Relaxed structures from a DFT study of an O vacancy in amorphous In-Ga-Zn oxide (In:Ga:Zn = 5:1:3)

They can include metastable forms and reference structures, such as a clean host or a free molecule. Learned potentials proposed many of the starting structures, and made any amorphous part.

A periodic cell (Ga8In40O95Zn24, charge +2), relaxed in HSE06:
167
Lattice="13.0195 0 0 0 13.0195 0 0 0 13.0195" pbc="T T T"
In 12.817 6.358 0.127
O 10.812 10.471 0.107
In 1.045 0.983 0.217
O 0.571 8.439 0.225
O 5.436 0.729 0.324
In 2.79 8.738 0.396
O 9.46 2.379 0.533
In 9.017 7.406 0.488
O 7.002 8.011 0.457
O 12.068 0.497 0.644
O 11.109 7.293 0.585
In 11.508 2.806 0.72
In 7.882 3.928 0.719
O 5.707 4.367 0.8
In 3.759 12.413 0.78
In 5.462 6.709 0.913
Ga 6.221 9.644 0.858
O 2.565 10.781 0.92
In 1.859 4.219 0.981
O 0.492 2.717 1.339
In 11.834 9.133 1.421
Zn 9.074 0.67 1.516
Zn 9.343 10.788 1.539
O 4.725 8.827 1.558
O 7.346 10.876 1.705
O 2.389 0.739 1.8
O 0.56 5.74 2.004
O 9.63 8.934 2.044
Zn 5.647 1 2.226
Zn 12.101 12.662 2.409
O 10.979 3.786 2.49
O 2.194 8.488 2.533
O 2.842 3.631 2.64
Zn 1.702 10.533 2.622
O 12.774 10.804 2.584
O 10.116 12.347 2.567
O 7.556 0.644 2.734
O 8.788 6.269 2.718
O 7.859 3.887 2.751
In 4.788 4.24 2.797
O 5.463 6.183 2.894
O 4.812 12.37 2.861
Ga 1.735 1.921 3.199
Zn 0.858 7.386 3.296
O 5.475 2.422 3.448
Ga 9.559 4.542 3.397
O 12.05 8.319 3.415
In 12.532 4.721 3.523
O 0.215 0.737 3.561
In 3.958 8.867 3.584
In 6.573 11.479 3.582
Zn 7.167 5.979 3.73
In 10.052 7.656 3.667
In 7.567 2.227 4.038
O 0.779 3.275 4.264
O 10.827 5.692 4.33
O 5.701 9.787 4.349
O 2.754 10.697 4.265
Zn 3.384 12.491 4.32
Zn 9.615 12.195 4.42
In 12.383 10.189 4.583
O 2.926 1.321 4.65
O 0.814 6.161 4.814
O 9.147 3.361 4.881
O 4.142 4.399 4.979
In 2.127 4.58 5.104
O 7.777 12.227 5.117
O 4.16 7.57 5.213
Ga 12.848 0.581 5.311
O 10.473 10.644 5.298
O 10.928 0.571 5.537
In 4.615 2.364 5.453
O 9.173 7.857 5.522
O 6.899 5.597 5.595
O 0.795 9.131 5.557
O 0.131 11.846 5.821
O 6.654 2.388 5.876
Zn 10.35 2.355 6.042
Zn 4.954 5.952 5.988
Zn 10.752 5.748 6.259
In 5.249 8.998 6.262
Zn 0.526 7.436 6.357
In 1.901 10.602 6.481
O 11.47 3.905 6.643
O 3.24 12.282 6.631
O 0.512 1.636 6.689
In 7.77 3.957 6.68
Zn 7.95 6.935 6.818
In 10.246 8.868 6.926
Ga 7.351 12.044 6.914
In 10.964 12.017 7.014
O 1.471 4.399 7.071
O 11.674 7.226 7.158
O 6.257 10.598 7.235
Ga 0.032 3.327 7.343
In 2.352 0.938 7.375
O 3.873 2.301 7.379
O 9.148 5.383 7.377
O 3.584 9.64 7.398
O 6.318 7.719 7.504
O 9.207 2.513 7.629
O 11.565 10.135 7.7
O 6.352 0.274 7.827
O 4.372 5.479 7.837
O 8.976 11.94 7.824
Zn 4.518 11.399 7.89
O 1.32 7.589 8.164
Zn 7.677 1.612 8.367
O 8.859 8.413 8.427
O 6.784 3.465 8.61
In 2.16 5.651 8.598
O 12.054 12.739 8.598
In 10.329 4.046 8.665
Zn 7.011 9.319 8.687
In 4.673 3.581 8.845
O 1.52 10.652 8.805
O 12.268 3.09 9.037
In 12.352 7.204 9.19
In 5.38 6.795 9.283
In 2.849 8.845 9.268
O 1.77 0.698 9.377
In 12.465 10.831 9.378
Zn 5.672 0.328 9.681
O 0.348 5.542 9.714
O 5.118 8.856 9.725
Ga 8.677 11.842 9.704
O 2.764 3.94 9.812
O 10.496 6.086 9.829
O 7.412 6.354 9.804
O 4.375 11.848 9.805
In 12.581 1.203 9.861
Ga 9 7.26 9.872
O 3.287 6.854 9.959
O 7.32 10.694 10.037
O 7.895 0.527 10.082
O 4.775 1.916 10.405
O 12.181 8.914 10.417
O 10.274 11.256 10.449
O 9.324 3.597 10.46
In 7.345 4.416 10.463
In 2.297 11.792 10.484
O 5.273 4.893 10.647
In 2.659 2.044 10.779
Zn 5.501 10.435 10.77
Zn 0.16 4.12 10.965
O 10.95 1.093 11.175
Zn 10.407 9.511 11.337
O 2.469 9.66 11.255
O 0.117 11.582 11.288
O 0.638 2.201 11.448
In 8.976 1.655 11.51
In 3.333 5.364 11.463
O 9.202 8.111 11.481
Zn 10.193 5.075 11.562
Zn 0.536 9.613 11.709
O 7.224 2.89 11.989
O 2.642 0.175 12.059
In 11.147 12.291 12.144
O 1.359 5.284 12.301
In 5.212 2.676 12.406
O 11.787 4.464 12.421
O 3.259 3.332 12.522
O 8.627 5.485 12.656
O 5.586 10.933 12.671
O 8.745 12.824 12.787
O 3.661 6.799 12.994
Zn 6.927 12.322 12.977

A periodic cell (Ga8In40O95Zn24, charge +2), relaxed in r2SCAN:
167
Lattice="13.0195 0 0 0 13.0195 0 0 0 13.0195" pbc="T T T"
O 3.603 6.71 0.026
In 12.804 6.386 0.093
O 10.793 10.495 0.098
O 0.579 8.454 0.233
O 5.471 0.744 0.286
In 1.085 0.964 0.288
O 7.021 8.017 0.35
In 2.791 8.739 0.352
O 9.48 2.395 0.545
In 9.025 7.417 0.481
O 11.101 7.325 0.57
O 12.07 0.545 0.678
In 11.552 2.805 0.737
In 7.927 3.922 0.746
In 5.527 6.632 0.722
In 3.823 12.356 0.728
O 5.733 4.418 0.837
Ga 6.244 9.646 0.776
O 2.545 10.777 0.919
In 1.883 4.316 1.009
O 0.575 2.729 1.435
O 4.746 8.786 1.394
In 11.839 9.17 1.415
Zn 9.127 0.689 1.518
Zn 9.319 10.819 1.523
O 7.32 10.869 1.696
O 2.424 0.707 1.923
O 0.544 5.806 1.993
O 9.616 8.973 2.029
Zn 5.721 0.995 2.187
Zn 12.109 12.635 2.417
O 10.962 3.856 2.47
O 12.82 10.801 2.546
O 2.312 8.437 2.564
O 10.125 12.339 2.565
O 7.61 0.712 2.701
O 2.816 3.831 2.742
O 8.762 6.323 2.657
Zn 1.819 10.457 2.676
O 7.794 3.969 2.792
In 4.822 4.287 2.842
O 5.422 6.345 2.838
O 4.824 12.367 2.767
Ga 1.595 2.037 3.188
Zn 0.869 7.458 3.31
O 5.455 2.405 3.426
Ga 9.536 4.584 3.404
In 4.234 8.209 3.387
O 12.048 8.332 3.41
In 12.501 4.826 3.537
O 0.138 0.794 3.555
In 6.443 11.326 3.592
Zn 7.163 6.03 3.704
In 10.021 7.714 3.662
Zn 3.165 12.745 3.89
In 7.565 2.244 4.05
O 0.696 3.344 4.304
O 10.767 5.75 4.342
O 5.649 9.545 4.255
O 2.546 11.041 4.313
Zn 9.535 12.184 4.393
O 2.825 1.462 4.649
In 12.376 10.232 4.554
O 0.804 6.209 4.81
O 9.145 3.401 4.887
O 4.206 4.403 4.998
In 2.162 4.626 5.04
O 7.683 12.168 5.064
Ga 12.778 0.634 5.305
O 4.062 7.406 5.285
O 10.429 10.639 5.267
O 10.847 0.603 5.508
In 4.598 2.333 5.455
O 9.101 7.885 5.503
O 0.805 9.173 5.52
O 6.903 5.62 5.557
O 6.648 2.39 5.893
O 0.012 11.9 5.851
Zn 10.342 2.385 6.047
Zn 4.996 5.894 6.087
In 5.11 8.98 6.224
Zn 10.709 5.801 6.271
Zn 0.513 7.496 6.342
In 1.908 10.73 6.367
O 0.434 1.669 6.704
In 7.762 3.981 6.688
O 11.439 3.96 6.654
Zn 7.913 6.977 6.824
O 3.209 12.35 6.784
In 10.201 8.924 6.883
Ga 7.3 12.038 6.887
O 1.49 4.416 7.035
In 10.958 12.04 6.99
O 11.648 7.275 7.132
O 6.181 10.596 7.173
Ga 0.021 3.386 7.325
In 2.296 1.011 7.392
O 3.86 2.337 7.389
O 9.113 5.431 7.393
O 3.513 9.669 7.37
O 6.241 7.72 7.471
O 9.202 2.533 7.637
O 11.538 10.149 7.708
O 6.34 0.285 7.824
O 8.941 11.927 7.782
O 4.372 5.465 7.894
Zn 4.481 11.419 7.913
O 1.29 7.611 8.15
Zn 7.669 1.619 8.353
O 8.796 8.424 8.382
O 6.791 3.48 8.635
In 2.141 5.667 8.581
Zn 6.948 9.337 8.63
O 12.005 12.775 8.613
In 10.329 4.083 8.67
In 4.677 3.567 8.877
O 1.488 10.672 8.851
O 12.287 3.136 9.051
In 12.326 7.247 9.176
In 2.785 8.88 9.247
In 5.352 6.828 9.3
O 1.725 0.739 9.415
In 12.431 10.864 9.391
Zn 5.674 0.335 9.685
O 0.324 5.571 9.712
O 5.083 8.899 9.702
Ga 8.662 11.844 9.67
O 2.737 3.948 9.823
O 10.472 6.115 9.828
O 7.38 6.392 9.807
Ga 8.974 7.3 9.849
O 4.365 11.873 9.834
In 12.582 1.232 9.877
O 3.259 6.881 9.965
O 7.295 10.697 9.991
O 7.875 0.529 10.079
O 4.761 1.919 10.412
O 12.167 8.941 10.445
O 10.258 11.277 10.438
O 9.331 3.615 10.47
In 7.358 4.455 10.496
In 2.277 11.818 10.489
O 5.27 4.883 10.734
In 2.635 2.063 10.823
Zn 5.485 10.461 10.751
Zn 0.13 4.125 10.946
O 10.953 1.138 11.199
Zn 10.393 9.537 11.338
O 2.464 9.658 11.28
O 0.104 11.618 11.323
In 3.287 5.36 11.445
In 8.97 1.671 11.501
O 0.615 2.221 11.525
O 9.192 8.136 11.462
Zn 10.194 5.097 11.563
Zn 0.522 9.655 11.73
O 7.234 2.899 12.014
O 2.659 0.189 12.093
In 11.133 12.325 12.155
O 1.32 5.268 12.275
In 5.215 2.708 12.398
O 11.773 4.469 12.428
O 3.253 3.334 12.578
O 8.583 5.493 12.617
O 5.581 10.983 12.645
O 8.776 12.825 12.791
Zn 6.949 12.361 12.95

A periodic cell (Ga8In40O95Zn24, charge +2), relaxed in HSE06:
167
Lattice="13.0195 0 0 0 13.0195 0 0 0 13.0195" pbc="T T T"
In 12.823 6.399 0.111
O 10.798 10.501 0.095
In 1.022 1.018 0.232
O 0.604 8.468 0.24
O 5.421 0.731 0.362
O 7.043 7.994 0.394
In 2.814 8.761 0.365
O 9.472 2.414 0.523
In 9.05 7.425 0.473
O 11.127 7.363 0.529
O 12.05 0.533 0.657
In 11.51 2.855 0.73
In 7.911 3.929 0.729
In 5.529 6.64 0.727
O 5.723 4.424 0.821
Ga 6.261 9.631 0.776
In 3.723 12.467 0.836
In 1.854 4.271 0.987
O 2.608 10.787 0.969
O 0.492 2.759 1.37
O 4.764 8.776 1.408
In 11.852 9.188 1.409
Zn 9.127 0.695 1.513
Zn 9.323 10.814 1.542
O 7.311 10.851 1.738
O 2.372 0.809 1.822
O 0.545 5.788 1.993
O 9.641 8.967 2.026
Zn 5.729 0.96 2.275
Zn 12.124 12.651 2.407
O 10.957 3.865 2.478
O 2.324 8.424 2.565
O 12.835 10.809 2.557
O 10.129 12.342 2.564
O 7.636 0.78 2.716
O 2.82 3.76 2.675
O 8.785 6.344 2.702
Zn 1.84 10.458 2.708
O 7.81 4.013 2.765
In 4.785 4.287 2.805
O 5.403 6.325 2.829
O 4.805 12.382 2.915
Ga 1.669 1.985 3.204
Zn 0.867 7.436 3.291
O 5.467 2.455 3.427
Ga 9.55 4.624 3.402
In 4.231 8.193 3.39
O 12.064 8.347 3.389
In 12.519 4.792 3.525
O 0.179 0.782 3.57
In 6.427 11.268 3.616
Zn 7.152 6.022 3.69
In 10.054 7.722 3.664
In 7.565 2.32 4.029
O 0.744 3.333 4.27
O 10.816 5.758 4.335
O 5.632 9.509 4.273
Zn 3.29 12.62 4.3
O 2.538 10.935 4.392
Zn 9.531 12.169 4.388
In 12.382 10.247 4.548
O 2.89 1.437 4.654
O 0.812 6.198 4.805
O 9.142 3.44 4.876
O 4.161 4.417 4.971
In 2.137 4.623 5.081
O 7.679 12.117 5.051
Ga 12.787 0.632 5.313
O 4.05 7.404 5.283
O 10.452 10.649 5.27
O 10.868 0.617 5.522
In 4.617 2.386 5.451
O 9.149 7.89 5.503
O 6.898 5.618 5.554
O 0.721 9.178 5.596
O 6.655 2.42 5.874
O 0.014 11.902 5.863
Zn 10.328 2.4 6.031
Zn 4.988 5.893 6.075
In 5.078 8.964 6.233
Zn 10.716 5.794 6.265
Zn 0.51 7.468 6.354
In 1.855 10.688 6.443
O 0.472 1.679 6.693
In 7.759 3.993 6.688
O 11.443 3.954 6.651
O 3.198 12.355 6.702
Zn 7.918 6.987 6.799
In 10.224 8.904 6.902
Ga 7.297 12.025 6.875
In 10.956 12.045 6.987
O 1.468 4.426 7.056
O 6.162 10.594 7.137
O 11.65 7.261 7.16
Ga 0.011 3.377 7.335
In 2.317 1.012 7.4
O 3.867 2.341 7.38
O 9.113 5.425 7.383
O 3.501 9.67 7.387
O 6.235 7.716 7.457
O 9.19 2.549 7.623
O 11.49 10.171 7.741
O 6.338 0.278 7.802
O 8.94 11.961 7.765
O 4.369 5.461 7.887
Zn 4.471 11.422 7.881
O 1.299 7.601 8.166
Zn 7.668 1.614 8.336
O 8.795 8.4 8.368
O 6.772 3.474 8.619
In 2.139 5.665 8.597
Zn 6.946 9.33 8.597
O 12.009 12.773 8.608
In 10.309 4.08 8.663
O 1.489 10.677 8.842
In 4.666 3.573 8.876
O 12.254 3.128 9.039
In 12.332 7.233 9.184
In 5.355 6.816 9.288
In 2.801 8.868 9.262
O 1.737 0.736 9.4
In 12.435 10.869 9.387
Zn 5.664 0.331 9.662
O 0.327 5.569 9.715
O 5.078 8.877 9.689
Ga 8.664 11.854 9.65
O 2.743 3.946 9.823
O 10.467 6.107 9.814
O 7.377 6.373 9.813
Ga 8.966 7.286 9.842
O 4.353 11.867 9.803
In 12.563 1.237 9.859
O 7.287 10.714 9.921
O 3.265 6.87 9.958
O 7.883 0.539 10.065
O 4.759 1.913 10.419
O 12.175 8.936 10.425
O 10.241 11.281 10.444
O 9.305 3.615 10.461
In 7.332 4.429 10.468
In 2.281 11.816 10.495
O 5.264 4.893 10.695
Zn 5.502 10.452 10.725
In 2.639 2.059 10.806
Zn 0.132 4.142 10.96
O 10.938 1.119 11.178
Zn 10.398 9.534 11.332
O 2.467 9.672 11.274
O 0.097 11.603 11.304
In 3.301 5.364 11.448
O 9.192 8.132 11.449
In 8.963 1.666 11.498
O 0.614 2.231 11.468
Zn 10.181 5.101 11.55
Zn 0.528 9.635 11.713
O 7.211 2.899 12.013
O 2.618 0.193 12.085
In 11.133 12.318 12.141
O 1.339 5.29 12.291
In 5.203 2.672 12.417
O 11.771 4.502 12.421
O 3.259 3.337 12.549
O 5.66 10.927 12.609
O 8.615 5.5 12.656
O 8.737 12.852 12.795
O 3.645 6.76 12.991
Zn 6.92 12.353 12.971

A periodic cell (Ga8In40O95Zn24), relaxed in r2SCAN:
167
Lattice="13.0195 0 0 0 13.0195 0 0 0 13.0195" pbc="T T T"
O 5.508 0.556 0.076
In 12.854 6.314 0.147
O 10.815 10.458 0.073
O 0.529 8.45 0.152
In 1.266 1.111 0.253
In 2.723 8.918 0.297
O 9.543 2.301 0.521
O 12.184 0.534 0.567
O 11.091 7.213 0.594
In 8.957 7.29 0.619
O 6.963 7.964 0.645
In 3.871 12.353 0.609
In 11.595 2.754 0.762
In 7.89 3.687 0.756
O 3.955 5.146 0.806
O 2.477 10.883 0.846
Ga 6.26 9.637 0.927
In 2.053 4.224 1.03
In 5.148 6.92 1.085
O 5.88 3.13 1.163
In 11.813 9.086 1.394
Zn 9.066 0.623 1.457
O 0.575 2.748 1.466
Zn 9.359 10.787 1.506
O 4.712 8.984 1.711
O 7.386 10.924 1.68
O 2.38 0.613 2.01
Zn 5.73 1.224 1.959
O 0.631 5.771 2.03
O 9.668 8.956 2.082
Zn 12.105 12.689 2.318
O 11.01 3.825 2.483
O 2.16 8.605 2.505
Zn 1.629 10.645 2.544
O 12.716 10.825 2.517
O 10.131 12.362 2.511
O 4.845 12.502 2.627
O 7.565 0.7 2.69
In 4.734 4.104 2.687
O 8.863 6.326 2.739
O 7.918 3.928 2.806
O 5.592 5.981 2.842
O 2.711 3.578 2.922
Ga 1.575 1.996 3.256
Zn 0.926 7.413 3.29
Ga 9.608 4.554 3.434
O 12.099 8.32 3.412
In 12.55 4.79 3.541
In 6.565 11.704 3.499
O 0.093 0.774 3.554
O 5.414 2.279 3.605
In 3.878 9.125 3.646
Zn 7.236 5.871 3.7
In 10.077 7.725 3.764
Zn 3.249 12.747 3.788
In 7.527 2.245 4.096
O 2.668 10.914 4.182
O 0.6 3.278 4.438
O 10.841 5.73 4.377
O 5.651 10.061 4.384
Zn 9.603 12.295 4.353
In 12.39 10.203 4.531
O 2.767 1.339 4.812
O 0.896 6.202 4.82
O 9.151 3.399 4.925
O 4.202 4.437 5.01
In 2.164 4.532 5.042
O 4.275 7.646 5.12
O 7.78 12.389 5.101
O 10.485 10.749 5.242
Ga 12.762 0.607 5.307
O 10.843 0.632 5.514
In 4.614 2.383 5.524
O 6.995 5.699 5.605
O 0.789 9.164 5.592
O 9.421 7.961 5.708
O 0.054 11.861 5.817
Zn 5.015 5.985 5.914
O 6.683 2.458 5.983
Zn 10.344 2.416 6.084
In 5.322 9.069 6.226
Zn 10.745 5.849 6.306
Zn 0.609 7.431 6.375
In 1.914 10.692 6.437
O 0.388 1.612 6.727
In 7.784 4.045 6.745
O 11.445 3.988 6.668
Zn 8.076 7.043 6.809
O 3.245 12.271 6.778
In 10.854 12.034 6.933
Ga 7.311 12.123 6.879
O 1.514 4.371 7.063
In 2.323 0.987 7.22
O 11.766 7.241 7.224
In 10.48 9.033 7.199
Ga 0.02 3.358 7.295
O 3.583 9.613 7.33
O 6.288 10.643 7.27
O 3.84 2.356 7.425
O 9.172 5.454 7.462
O 6.427 7.804 7.465
O 9.208 2.538 7.678
O 6.306 0.328 7.807
O 4.513 5.454 7.831
O 8.92 11.944 7.816
Zn 4.513 11.364 7.926
O 1.358 7.509 8.191
Zn 7.628 1.661 8.363
O 8.909 8.427 8.54
O 11.964 12.651 8.513
In 2.2 5.558 8.65
O 6.818 3.521 8.702
In 10.36 4.058 8.713
Zn 7.075 9.375 8.688
O 1.369 10.572 8.66
In 4.71 3.558 8.93
O 12.276 3.061 8.995
In 5.42 6.881 9.157
In 2.828 8.814 9.196
In 12.279 10.687 9.181
O 1.7 0.672 9.277
In 12.355 7.103 9.252
O 5.099 8.91 9.608
Zn 5.672 0.24 9.683
O 0.363 5.452 9.746
Ga 8.648 11.835 9.702
In 12.58 1.151 9.767
O 4.337 11.789 9.829
O 2.826 3.949 9.932
O 10.478 6.075 9.933
O 7.335 6.357 9.891
O 3.382 6.803 9.901
O 7.85 0.498 10.048
Ga 8.966 7.237 9.958
O 7.292 10.694 10.101
O 4.731 1.816 10.31
In 2.175 11.76 10.346
O 12.061 8.861 10.366
O 10.238 11.171 10.393
O 9.383 3.596 10.509
In 7.373 4.423 10.61
In 2.617 1.968 10.717
Zn 5.436 10.369 10.792
O 10.92 0.999 11.033
Zn 0.266 4.066 11.033
O 5.266 4.572 11.039
O 2.35 9.689 11.123
O 0.015 11.509 11.091
O 0.575 2.155 11.415
Zn 10.283 9.486 11.371
In 8.995 1.615 11.455
O 9.121 8.058 11.597
Zn 0.426 9.597 11.607
Zn 10.213 5.026 11.668
In 3.478 5.592 11.654
O 7.265 2.763 11.928
O 2.591 0.043 11.982
In 11.208 12.269 12.088
In 5.141 2.613 12.288
O 1.46 5.291 12.312
O 11.85 4.433 12.465
O 3.944 7.498 12.517
O 3.035 2.691 12.723
O 8.557 5.353 12.704
O 5.57 10.831 12.67
O 8.799 12.752 12.725
Zn 6.965 12.252 12.842

A periodic cell (Ga8In40O95Zn24), relaxed in HSE06:
167
Lattice="13.0195 0 0 0 13.0195 0 0 0 13.0195" pbc="T T T"
O 5.472 0.552 0.096
O 10.819 10.465 0.08
In 1.235 1.124 0.235
In 12.858 6.317 0.167
O 0.534 8.455 0.163
In 2.727 8.916 0.302
O 9.551 2.313 0.517
O 12.179 0.534 0.563
O 11.103 7.23 0.586
In 8.971 7.286 0.62
In 7.892 3.689 0.738
O 6.979 7.95 0.664
In 3.816 12.419 0.657
In 11.588 2.775 0.77
O 3.951 5.156 0.795
Ga 6.277 9.627 0.933
O 2.527 10.868 0.861
In 2.057 4.214 1.013
O 5.888 3.136 1.141
In 5.157 6.926 1.087
O 0.567 2.758 1.431
In 11.813 9.093 1.396
Zn 9.062 0.631 1.466
Zn 9.363 10.786 1.531
O 4.739 8.966 1.729
O 7.387 10.906 1.723
O 2.365 0.608 1.973
Zn 5.744 1.231 1.969
O 0.627 5.769 2.034
O 9.685 8.951 2.089
Zn 12.114 12.698 2.322
O 11.023 3.833 2.489
O 2.178 8.595 2.505
Zn 1.635 10.627 2.539
O 12.724 10.828 2.53
O 10.134 12.372 2.519
In 4.721 4.107 2.648
O 7.571 0.731 2.711
O 4.849 12.522 2.659
O 7.938 3.948 2.778
O 5.589 5.962 2.824
O 8.879 6.338 2.765
O 2.719 3.561 2.882
Ga 1.607 1.992 3.258
Zn 0.926 7.413 3.286
Ga 9.62 4.571 3.427
O 12.104 8.336 3.408
In 12.56 4.79 3.538
In 6.551 11.688 3.511
O 0.11 0.79 3.562
O 5.412 2.327 3.59
In 3.885 9.12 3.644
Zn 7.231 5.874 3.688
In 10.096 7.728 3.77
Zn 3.264 12.72 3.837
In 7.513 2.299 4.071
O 2.667 10.893 4.183
O 0.628 3.298 4.418
O 10.864 5.734 4.373
O 5.628 10.066 4.401
Zn 9.604 12.294 4.362
In 12.394 10.214 4.535
O 2.792 1.342 4.788
O 0.903 6.213 4.826
O 9.145 3.412 4.906
O 4.162 4.448 5.01
In 2.145 4.551 5.072
O 4.278 7.656 5.119
O 7.776 12.339 5.095
O 10.508 10.765 5.247
Ga 12.774 0.608 5.312
O 10.861 0.637 5.534
In 4.605 2.412 5.501
O 6.993 5.695 5.599
O 0.762 9.181 5.622
O 9.45 7.965 5.711
O 0.065 11.867 5.815
O 6.669 2.485 5.95
Zn 5.012 5.983 5.907
Zn 10.331 2.426 6.068
In 5.301 9.07 6.232
Zn 10.75 5.843 6.306
Zn 0.611 7.44 6.392
In 1.894 10.69 6.462
O 0.423 1.625 6.714
In 7.773 4.043 6.738
O 11.446 3.981 6.668
Zn 8.08 7.044 6.794
O 3.214 12.269 6.783
In 10.861 12.031 6.937
Ga 7.313 12.107 6.875
O 1.494 4.389 7.08
In 2.333 0.989 7.248
O 11.768 7.232 7.244
In 10.487 9.018 7.224
Ga 0.014 3.355 7.304
O 3.565 9.607 7.336
O 6.27 10.643 7.26
O 3.844 2.354 7.404
O 9.165 5.438 7.449
O 6.424 7.808 7.45
O 9.192 2.55 7.659
O 6.325 0.325 7.8
O 4.524 5.452 7.838
O 8.926 11.942 7.806
Zn 4.492 11.349 7.922
O 1.366 7.501 8.214
Zn 7.637 1.658 8.373
O 8.906 8.402 8.54
O 11.962 12.645 8.521
O 6.797 3.513 8.689
In 10.341 4.047 8.701
In 2.187 5.554 8.677
Zn 7.08 9.374 8.666
O 1.365 10.576 8.674
In 4.694 3.555 8.92
O 12.246 3.043 8.981
In 5.423 6.879 9.14
In 2.832 8.802 9.206
In 12.283 10.684 9.182
O 1.698 0.672 9.287
In 12.345 7.089 9.259
O 5.087 8.893 9.602
Zn 5.646 0.24 9.651
Ga 8.655 11.838 9.692
In 12.568 1.153 9.766
O 0.352 5.449 9.753
O 4.326 11.781 9.824
O 2.822 3.932 9.912
O 10.467 6.063 9.921
O 7.321 6.339 9.9
O 3.394 6.786 9.908
O 7.879 0.503 10.043
Ga 8.954 7.221 9.962
O 7.293 10.701 10.063
O 4.721 1.814 10.305
O 12.065 8.85 10.353
O 10.231 11.172 10.404
In 2.17 11.754 10.356
O 9.366 3.59 10.494
In 7.353 4.397 10.582
In 2.614 1.966 10.719
Zn 5.452 10.36 10.78
O 10.92 0.981 11.038
O 5.256 4.552 11.045
Zn 0.269 4.077 11.057
O 2.349 9.682 11.116
O 0.009 11.492 11.092
O 0.574 2.159 11.397
Zn 10.285 9.483 11.375
In 9 1.606 11.464
O 9.127 8.048 11.594
Zn 0.428 9.575 11.596
Zn 10.206 5.015 11.656
In 3.493 5.602 11.665
O 7.27 2.762 11.919
O 2.557 0.043 11.987
In 11.222 12.259 12.084
In 5.143 2.61 12.279
O 1.468 5.308 12.322
O 11.847 4.447 12.474
O 3.942 7.5 12.537
O 3.042 2.695 12.704
O 8.58 5.353 12.728
O 5.625 10.797 12.658
O 8.766 12.775 12.74
Zn 6.94 12.253 12.852
